Relaxed crystal structures

Na2FeOsO6 (P21/c), relaxed in r2SCAN+U:
{"group": "P2_1/n", "cell": {"a": 5.317, "b": 5.383, "c": 7.578, "beta": 90.04}, "sites": [["Na", "4e", 0.9933, 0.0352, 0.2497], ["Fe", "2c", 0, 0.5, 0], ["Os", "2b", 0.5, 0, 0], ["O", "4e", 0.071, 0.4858, 0.2587], ["O", "4e", 0.6982, 0.2825, 0.0367], ["O", "4e", 0.2171, 0.201, 0.9641]]}

Na2FeRuO6 (P21/c), relaxed in r2SCAN+U:
{"group": "P2_1/n", "cell": {"a": 5.292, "b": 5.365, "c": 7.547, "beta": 90.06}, "sites": [["Na", "4e", 0.9922, 0.0392, 0.2496], ["Fe", "2c", 0, 0.5, 0], ["Ru", "2b", 0.5, 0, 0], ["O", "4e", 0.0746, 0.4851, 0.2577], ["O", "4e", 0.6969, 0.2857, 0.0385], ["O", "4e", 0.2136, 0.2, 0.9621]]}

Na2FeIrO6 (P21/c), relaxed in r2SCAN+U:
{"group": "P2_1/n", "cell": {"a": 5.3, "b": 5.384, "c": 7.559, "beta": 90.06}, "sites": [["Na", "4e", 0.9912, 0.0417, 0.2496], ["Fe", "2c", 0, 0.5, 0], ["Ir", "2b", 0.5, 0, 0], ["O", "4e", 0.0793, 0.4822, 0.2568], ["O", "4e", 0.6964, 0.288, 0.0415], ["O", "4e", 0.2121, 0.1996, 0.9597]]}

Na4Fe3OsO12 (P-1), relaxed in r2SCAN+U:
{"group": "P-1", "cell": {"a": 5.289, "b": 5.267, "c": 7.592, "alpha": 90.26, "beta": 90.32, "gamma": 89.91}, "sites": [["Na", "2i", 1.0023, 0.0132, 0.2754], ["Na", "2i", 0.4961, 0.5091, 0.2734], ["Fe", "1c", 0, 0.5, 0], ["Fe", "1f", 0.5, 0, 0.5], ["Fe", "1g", 0, 0.5, 0.5], ["Os", "1d", 0.5, 0, 0], ["O", "2i", 0.0534, 0.4843, 0.24], ["O", "2i", 0.4396, 0.9957, 0.2374], ["O", "2i", 0.6768, 0.2998, 0.0262], ["O", "2i", 0.7577, 0.755, 0.4711], ["O", "2i", 0.2035, 0.1801, 0.9667], ["O", "2i", 0.2558, 0.7425, 0.5237]]}

Na2FeRhO6 (P21/c), relaxed in r2SCAN+U:
{"group": "P2_1/n", "cell": {"a": 5.315, "b": 5.373, "c": 7.35, "beta": 90.5}, "sites": [["Na", "4e", 0.992, 0.0442, 0.2503], ["Fe", "2c", 0, 0.5, 0], ["Rh", "2b", 0.5, 0, 0], ["O", "4e", 0.0882, 0.4773, 0.2435], ["O", "4e", 0.6993, 0.284, 0.0435], ["O", "4e", 0.2071, 0.2076, 0.955]]}

Na2FeIrO6 (R-3), relaxed in r2SCAN+U:
{"group": "R-3", "cell": {"a": 5.376, "c": 13.115}, "sites": [["Na", "6c", 0, 0, 0.2512], ["Fe", "3a", 0, 0, 0], ["Ir", "3b", 0, 0, 0.5], ["O", "18f", 0.011, 0.4333, 0.2487]]}

Na2FeIrO6 (R3), relaxed in r2SCAN+U:
{"group": "R3", "cell": {"a": 5.247, "c": 15.419}, "sites": [["Na", "3a", 0, 0, 0.358], ["Na", "3a", 0, 0, 0.6386], ["Fe", "3a", 0, 0, 0.1563], ["Ir", "3a", 0, 0, 0.8391], ["O", "9b", 0.3382, 0.066, 0.2377], ["O", "9b", 0.3566, 0.2941, 0.0971]]}

Na4Fe2RuOsO12 (P-1), relaxed in r2SCAN+U:
{"group": "P-1", "cell": {"a": 5.311, "b": 5.369, "c": 7.581, "alpha": 90.18, "beta": 90.1, "gamma": 89.98}, "sites": [["Na", "2i", 0.9947, 0.0374, 0.2603], ["Na", "2i", 0.5046, 0.5338, 0.261], ["Fe", "1c", 0, 0.5, 0], ["Fe", "1f", 0.5, 0, 0.5], ["Ru", "1g", 0, 0.5, 0.5], ["Os", "1d", 0.5, 0, 0], ["O", "2i", 0.0706, 0.4836, 0.2519], ["O", "2i", 0.4286, 0.9864, 0.2378], ["O", "2i", 0.6865, 0.2875, 0.036], ["O", "2i", 0.7953, 0.782, 0.4627], ["O", "2i", 0.2128, 0.1899, 0.9635], ["O", "2i", 0.2828, 0.7075, 0.5351]]}

Na2FeIrO6 (P21/c), relaxed in r2SCAN+U:
{"group": "P2_1/c", "cell": {"a": 5.344, "b": 7.155, "c": 5.95, "beta": 105.98}, "sites": [["Na", "4e", 0.5117, 0.245, 0.1281], ["Fe", "2a", 0, 0, 0], ["Ir", "2c", 0, 0, 0.5], ["O", "4e", 0.8708, 0.2527, 0.9665], ["O", "4e", 0.237, 0.0587, 0.3239], ["O", "4e", 0.2389, 0.0584, 0.7976]]}
